Relaxed point defects in Zr3Al3C5 (P63/mmc)

Each is one defect in a periodic cell, named by the atoms that it adds and removes. Nearby atoms may have rearranged, and its site needn't be the most stable one. Unless it was free, the lattice is the bulk crystal's, which may come from another functional.

One interstitial P atom (Al24C40PZr24), relaxed in r2SCAN with the lattice free:
89
Lattice="3.3543 5.7897 0.0045 3.3872 -5.8087 -0.0156 0.0462 -0.048 -27.9124" pbc="T T T"
P 3.457 -3.832 -26.623
C 3.538 1.752 -26.619
C 5.014 -1.215 -26.536
C 1.711 -1.02 -26.517
C 4.809 -2.633 -26.163
Zr 5.018 0.869 -25.199
Zr 1.815 1.002 -25.183
Zr 3.379 3.793 -25.229
Zr 3.21 -1.846 -24.987
C 6.736 -0.061 -23.701
C 3.354 -0.013 -23.612
C 5.028 2.864 -23.612
C 5.068 -2.959 -23.354
Al 3.338 -3.969 -22.892
Al 5.1 -0.966 -22.872
Al 1.604 -0.97 -22.833
Al 3.418 1.89 -22.849
Al 5.059 -2.959 -21.134
C 3.368 -3.913 -20.874
C 1.673 -0.996 -20.854
C 5.05 -1.012 -20.869
C 3.363 1.892 -20.847
Al 3.37 -0.044 -20.734
Al 5.048 2.848 -20.735
Al 6.727 -0.051 -20.636
Al 3.422 -3.868 -18.865
Al 5.039 -1.079 -18.861
Al 3.319 1.915 -18.855
Al 1.696 -1.014 -18.826
C 6.735 -0.057 -18.261
C 3.373 -0.048 -18.212
C 5.049 2.843 -18.208
C 5.063 -2.955 -18.094
Zr 3.38 -1.984 -16.583
Zr 1.682 0.933 -16.583
Zr 5.049 0.916 -16.619
Zr 3.351 3.814 -16.578
C 3.38 -3.92 -15.36
C 5.061 -1.018 -15.358
C 3.37 1.88 -15.353
C 1.689 -1.012 -15.347
Zr 5.067 -2.959 -13.969
Zr 3.375 -0.053 -13.969
Zr 6.745 -0.061 -13.97
Zr 5.053 2.84 -13.961
C 3.38 -1.991 -12.579
C 1.686 0.914 -12.572
C 5.062 0.908 -12.582
C 3.368 3.812 -12.574
Zr 5.062 -1.035 -11.35
Zr 3.398 -3.924 -11.329
Zr 1.704 -1.02 -11.323
Zr 3.368 1.87 -11.343
C 3.377 -0.06 -9.802
C 1.684 2.845 -9.8
C 5.06 2.84 -9.692
C 3.366 5.744 -9.678
Al 3.427 -1.974 -9.068
Al 1.733 0.934 -9.061
Al 5.028 0.881 -9.087
Al 3.335 3.782 -9.076
Al 5.062 2.837 -7.228
Al 3.368 5.74 -7.232
C 3.394 -1.999 -7.068
C 1.699 0.906 -7.06
C 5.072 0.897 -7.078
C 3.379 3.802 -7.064
Al 3.384 -0.059 -6.952
Al 1.692 2.846 -6.924
Al 3.358 -2.021 -5.062
Al 1.662 0.882 -5.057
Al 5.113 0.914 -5.089
Al 3.417 3.823 -5.067
C 3.392 -0.063 -4.426
C 1.696 2.84 -4.422
C 5.065 2.82 -4.318
C 3.367 5.734 -4.303
Zr 3.378 -3.946 -2.803
Zr 1.723 -1.032 -2.78
Zr 5.075 -1.018 -2.831
Zr 3.408 1.841 -2.837
C 3.391 3.823 -1.577
C 3.41 -2.002 -1.529
C 1.706 0.868 -1.535
C 5.07 0.887 -1.524
Zr 1.809 2.805 -0.337
Zr 4.956 2.846 -0.156
Zr 3.365 -0.067 -0.073
Zr 3.404 5.667 -0.139
